Relaxed point defects in InGa5N6 (P3m1)

Each is one defect in a periodic cell, named by the atoms that it adds and removes. Nearby atoms may have rearranged, and its site needn't be the most stable one. Unless it was free, the lattice is the bulk crystal's, which may come from another functional.

One Ga vacancy (Ga44In9N54, net moment 1 μB), relaxed in r2SCAN:
107
Lattice="9.7346 0 -5.2732 -4.8673 8.4304 -5.2732 4.8673 8.4304 5.2732" pbc="T T T"
Ga 4.849 8.45 -10.494
N 6.476 5.455 -8.58
N 1.517 8.507 -8.579
N 4.844 8.458 -8.593
N 6.607 11.299 -8.58
In 6.569 7.483 -8.058
In 3.205 7.46 -7.775
In 4.854 10.372 -7.752
N 4.844 4.616 -5.938
N 8.137 4.647 -5.947
N -0.012 7.491 -5.94
N 1.611 10.318 -5.935
N 8.127 10.347 -5.948
N 6.516 13.178 -5.94
N 6.388 7.304 -5.812
N 3.138 7.393 -5.68
N 4.867 10.528 -5.68
Ga 9.734 5.603 -5.268
Ga -1.566 8.473 -5.284
Ga 1.607 8.453 -5.259
Ga 3.205 11.296 -5.255
Ga 8.095 2.784 -5.24
Ga 6.487 5.331 -5.219
Ga 3.218 5.55 -5.245
N 5.541 7.903 -5.189
Ga 8.386 8.611 -5.213
Ga 6.507 11.319 -5.248
Ga 8.121 14.041 -5.241
N 4.869 2.807 -3.311
N 1.764 2.895 -3.342
N 7.975 2.892 -3.308
N 3.277 5.51 -3.293
N 6.459 5.514 -3.313
N 0.002 5.624 -3.294
N 9.725 5.62 -3.292
N -1.445 8.536 -3.321
N 1.55 8.52 -3.302
N 8.158 8.493 -3.333
N 11.193 8.506 -3.345
N 9.727 11.228 -3.314
N 0.004 11.253 -3.313
N 3.124 11.281 -3.298
N 6.601 11.274 -3.298
N 1.624 13.899 -3.323
N 8.115 13.899 -3.301
N 4.87 14.049 -3.295
In 3.385 7.579 -2.781
In 4.856 10.151 -2.797
Ga 3.29 1.906 -2.653
Ga -1.62 4.662 -2.656
Ga 0.051 7.497 -2.657
In 6.324 7.564 -2.704
Ga 11.306 10.325 -2.652
Ga -1.57 10.361 -2.656
Ga -0.001 13.07 -2.659
Ga 6.443 1.9 -2.632
Ga 4.858 4.616 -2.629
Ga 1.644 4.703 -2.64
Ga 8.092 4.701 -2.616
Ga 11.369 4.68 -2.637
Ga 9.699 7.486 -2.632
Ga 1.57 10.343 -2.643
Ga 8.147 10.34 -2.633
Ga 9.716 13.042 -2.638
Ga 3.257 13.091 -2.643
Ga 6.479 13.09 -2.628
Ga 4.875 15.934 -2.643
N 3.248 1.892 -0.673
N 1.606 4.689 -0.667
N 4.863 4.676 -0.667
N 8.09 4.741 -0.661
N 0.001 7.478 -0.675
N 9.729 7.494 -0.669
N 1.605 10.314 -0.669
N 8.111 10.285 -0.674
N 11.354 10.296 -0.672
N 0.003 13.126 -0.673
N 3.253 13.12 -0.666
N 6.462 13.082 -0.662
N 3.237 7.486 -0.553
N 4.857 10.302 -0.558
N 0.011 1.893 -0.488
N 6.483 7.498 -0.529
N 12.966 7.502 -0.481
N 1.64 15.922 -0.44
Ga 1.656 2.834 0.028
Ga 4.873 2.816 -0.008
Ga 3.243 5.596 -0.022
Ga 6.475 5.608 -0.003
Ga 9.733 5.621 -0.012
Ga 4.855 8.438 0.032
Ga 8.126 8.434 -0.004
Ga 11.322 8.445 0.029
Ga 1.64 8.451 -0.021
Ga 3.23 11.249 -0.031
Ga 6.494 11.234 -0.024
Ga 9.717 11.187 0
Ga 0.026 11.285 -0.004
Ga 1.631 13.998 0.001
Ga 4.874 14.054 -0.019
N 3.252 5.478 1.929
N 4.86 8.427 1.935
N 8.231 8.511 1.946
N 3.11 11.296 1.927
In 4.878 10.383 2.646
In 3.161 7.461 2.654
In 6.548 7.455 2.673
